Relaxed structures: Pnma BaI2(001) on P6322 BaAl2O4(10-10)

1 cell of BaI2(001) on 1 of BaAl2O4(10-10), with [010] along [1-210]; the film is strained by −0.3% and −1.9% in the plane and +1.1% along its normal. The learned potential PET-MAD placed the film on the substrate, for up to three pairs of terminations. DFT then relaxed up to 6 Å on each side of the interface, with the rest of the substrate held and the rest of the film rigid, and the same atoms of each slab alone.

The interface (20 Al, 18 Ba, 16 I and 40 O atoms), relaxed in r2SCAN+rVV10:
94
Lattice="5.1834 0 0 0 8.8667 0 0 0 56" pbc="T T F"
O 4.153 0.147 6.71
O 1.029 4.288 6.704
Ba 2.593 2.218 6.821
Ba 2.594 6.656 6.942
O 0 6.649 7.97
Al 0.137 4.872 8.059
Al 5.048 8.427 8.062
O 1.555 0.036 8.262
O 3.63 4.395 8.258
O 2.595 2.217 9.63
O 1.014 4.578 9.578
O 4.169 8.718 9.579
Al 2.537 0.462 9.657
Al 2.648 3.971 9.655
Ba 0 6.651 11.11
O 1.783 0.033 11.172
Ba 0 2.219 11.158
O 3.397 4.4 11.172
Al 2.592 4.911 12.64
O 2.592 6.65 12.64
Al 2.592 8.389 12.64
O 4.272 0 12.723
O 0.911 4.433 12.723
O 1.68 0 14.055
Al 0 0.477 14.137
O 0 2.217 14.137
Al 0 3.956 14.137
O 3.503 4.433 14.055
O 4.415 0 15.633
Ba 2.592 2.217 15.633
O 0.769 4.433 15.633
Ba 2.592 6.65 15.633
Al 0 4.911 17.129
O 0 6.65 17.129
Al 0 8.389 17.129
O 1.68 0 17.212
O 3.503 4.433 17.212
O 4.272 0 18.543
O 0.911 4.433 18.543
Al 2.592 0.477 18.626
O 2.592 2.217 18.626
Al 2.592 3.956 18.626
O 1.823 0 20.122
Ba 0 2.217 20.122
O 3.361 4.433 20.122
Ba 0 6.65 20.122
Al 2.592 4.911 21.618
O 2.592 6.65 21.618
Al 2.592 8.389 21.618
O 4.272 0 21.701
O 0.911 4.433 21.701
O 1.689 0.008 23.035
O 3.496 4.427 23.036
Al 0.002 0.471 23.117
O 0 2.217 23.085
Al 0 3.962 23.121
Ba 2.595 2.218 24.508
O 4.438 0.002 24.618
O 0.741 4.418 24.633
Ba 2.595 6.65 24.625
O 0.006 6.651 26.011
Al 0.036 8.39 26.132
O 1.711 0.102 26.206
O 3.475 4.34 26.236
Al 5.154 4.912 26.15
O 4.351 0.275 27.439
O 0.834 4.184 27.478
Al 2.668 0.533 27.578
Al 2.51 3.906 27.605
O 2.583 2.22 28.064
Ba 5.114 2.171 29.206
I 3.748 5.259 29.601
I 1.635 8.178 29.655
I 2.005 2.641 31.943
Ba 1.875 6.012 32.561
I 4.481 8.36 32.969
I 4.536 4.084 34.755
Ba 1.949 1.643 35.261
I 1.944 7.003 35.809
I 4.54 0.663 37.341
Ba 4.536 6.02 37.884
I 1.947 3.579 38.391
I 1.95 8.01 40.163
Ba 4.538 1.584 40.673
I 4.542 5.092 41.214
I 1.946 2.567 42.747
Ba 1.95 6.074 43.294
I 4.54 8.515 43.796
I 4.533 4.086 45.522
Ba 1.937 1.687 46.241
I 1.93 7.113 46.547
Ba 4.524 6.003 48.41
I 4.533 0.697 48.451
I 1.934 3.939 49.277

The strained slab of Pnma BaI2(001) alone (8 Ba and 16 I atoms), relaxed in r2SCAN+rVV10:
24
Lattice="5.1834 0 0 0 8.8667 0 0 0 33.6" pbc="T T F"
I 1.969 8.411 6.79
I 4.563 5.16 7.634
Ba 4.56 1.597 7.679
I 1.967 2.715 9.539
Ba 1.978 6.155 9.839
I 4.56 8.547 10.557
I 4.556 4.118 12.289
Ba 1.969 1.677 12.794
I 1.964 7.037 13.342
I 4.56 0.697 14.874
Ba 4.556 6.054 15.418
I 1.967 3.613 15.925
I 1.97 8.044 17.697
Ba 4.558 1.618 18.207
I 4.562 5.126 18.747
I 1.966 2.601 20.281
Ba 1.97 6.108 20.827
I 4.56 8.549 21.33
I 4.553 4.12 23.056
Ba 1.957 1.721 23.775
I 1.95 7.147 24.08
Ba 4.544 6.037 25.944
I 4.553 0.731 25.985
I 1.954 3.973 26.81

The interface (20 Al, 18 Ba, 16 I and 40 O atoms), relaxed in r2SCAN+rVV10:
94
Lattice="5.1834 0 0 0 8.8667 0 0 0 57.6" pbc="T T F"
O 0.01 6.65 7.209
O 1.659 0.217 7.358
O 3.529 4.227 7.359
Al 4.998 5.011 7.52
Al 0.196 8.29 7.524
O 4.262 0.03 8.653
O 0.925 4.395 8.651
Al 2.592 0.54 8.778
Al 2.598 3.892 8.779
O 2.599 2.216 9.255
O 3.361 4.617 10.212
O 1.825 8.683 10.21
Ba 0.003 2.218 10.272
Ba 5.183 6.651 10.485
O 4.266 0 11.843
O 0.919 4.433 11.843
Al 2.599 4.919 11.759
Al 2.585 8.382 11.759
O 2.593 6.651 11.912
O 1.68 0 13.173
O 3.503 4.433 13.173
Al 0 0.477 13.255
O 0 2.217 13.255
Al 0 3.956 13.255
O 4.415 0 14.752
Ba 2.592 2.217 14.752
O 0.769 4.433 14.752
Ba 2.592 6.65 14.752
Al 0 4.911 16.248
O 0 6.65 16.248
Al 0 8.389 16.248
O 1.68 0 16.33
O 3.503 4.433 16.33
O 4.272 0 17.662
Al 2.592 0.477 17.744
O 2.592 2.217 17.744
Al 2.592 3.956 17.744
O 0.911 4.433 17.662
O 1.823 0 19.241
Ba 0 2.217 19.241
O 3.361 4.433 19.241
Ba 0 6.65 19.241
Al 2.592 4.911 20.737
O 2.592 6.65 20.737
Al 2.592 8.389 20.737
O 4.272 0 20.819
O 0.911 4.433 20.819
O 1.68 0 22.151
Al 0 0.477 22.233
O 0 2.217 22.233
Al 0 3.956 22.233
O 3.503 4.433 22.151
Ba 2.608 2.267 23.733
Ba 2.606 6.667 23.706
O 4.35 8.788 23.668
O 0.762 4.408 23.752
O 1.535 0.321 25.167
O 0.255 6.681 25.226
Al 5.168 8.401 25.159
Al 0.097 4.941 25.283
O 3.591 4.535 25.486
O 4.102 8.726 26.514
Al 2.469 0.46 26.662
O 0.994 4.449 26.718
O 2.682 2.23 26.783
Al 2.693 4.011 26.921
Ba 0.028 2.072 27.737
O 1.491 8.714 27.922
Ba 0.023 6.769 28.118
O 3.4 4.458 28.463
I 0.658 1.984 30.969
Ba 3.217 4.256 30.951
I 3.248 7.751 31.07
I 0.632 5.276 33.044
Ba 0.621 8.617 33.605
I 3.219 2.228 34.198
I 3.221 6.628 35.864
Ba 0.633 4.187 36.369
I 0.629 0.68 36.918
I 3.225 3.207 38.45
Ba 3.221 8.564 38.993
I 0.631 6.124 39.5
I 0.634 1.688 41.272
Ba 3.222 4.128 41.782
I 3.227 7.637 42.322
I 0.631 5.111 43.856
Ba 0.634 8.618 44.402
I 3.224 2.192 44.905
I 3.217 6.63 46.631
Ba 0.622 4.231 47.35
I 0.615 0.791 47.656
Ba 3.208 8.548 49.519
I 3.217 3.241 49.56
I 0.619 6.484 50.385
